Relaxed surfaces of RaZrF6 (Fm-3m)

Miller indices refer to the conventional cell with roughly a = 9.4 Å. A slab's termination, or an adsorbate's site, needn't be the most stable one. Unless it was free, the lattice is the bulk crystal's, which may come from another functional.

A (100) slab (18 F, 3 Ra and 3 Zr atoms), relaxed in r2SCAN:
24
Lattice="6.6458 0 0 0 6.6458 0 0 0 29.3524" pbc="T T F"
F 0 0 8.017
Zr 0 0 9.955
F 1.44 1.44 10.019
F 5.206 1.44 10.019
F 1.44 5.206 10.019
F 5.206 5.206 10.019
Ra 3.323 3.323 10.06
F 0 0 12.007
F 3.323 3.323 12.652
Ra 0 0 14.676
F 1.901 1.901 14.676
F 4.745 1.901 14.676
Zr 3.323 3.323 14.676
F 1.901 4.745 14.676
F 4.745 4.745 14.676
F 3.323 3.323 16.7
F 0 0 17.345
F 1.44 1.44 19.334
F 5.206 1.44 19.334
Ra 3.323 3.323 19.293
F 1.44 5.206 19.334
F 5.206 5.206 19.334
Zr 0 0 19.397
F 0 0 21.335

A (210) slab (30 F, 5 Ra and 5 Zr atoms), relaxed in r2SCAN with the first 20 atoms held:
40
Lattice="9.3985 0 0 -4.6993 10.5079 0 0 0 27.9343" pbc="T T F"
F -2.682 6.305 11.866
Ra 0 6.305 11.866
F 2.682 6.305 11.866
Zr 4.699 6.305 11.866
F 4.699 0.902 12.163
F 4.699 8.109 12.768
F 0 8.704 13.065
F 4.699 5.403 13.67
Ra 0 0 13.967
F 2.682 0 13.967
Zr 4.699 0 13.967
F 6.716 0 13.967
F 0 5.105 14.265
F 4.699 1.804 14.869
F 0 2.399 15.167
F 0 9.606 15.771
Zr 0 4.203 16.069
F 2.017 4.203 16.069
Ra 4.699 4.203 16.069
F 7.382 4.203 16.069
F 0 1.833 8.432
F 0 4.547 9.634
Ra 4.699 2.235 9.963
F 4.699 6.948 10.024
F 2.064 2.504 10.167
F 7.334 2.504 10.167
Zr 0 2.608 10.221
F 4.699 4.385 11.123
F 0 0.942 11.375
F 0 3.58 12.005
F 4.699 6.928 15.929
F 4.699 9.566 16.56
F 0 6.123 16.812
Zr 4.699 7.9 17.713
F -2.635 8.004 17.768
F 2.635 8.004 17.768
F 0 3.56 17.91
Ra 0 8.273 17.971
F 4.699 5.961 18.3
F 4.699 8.675 19.502
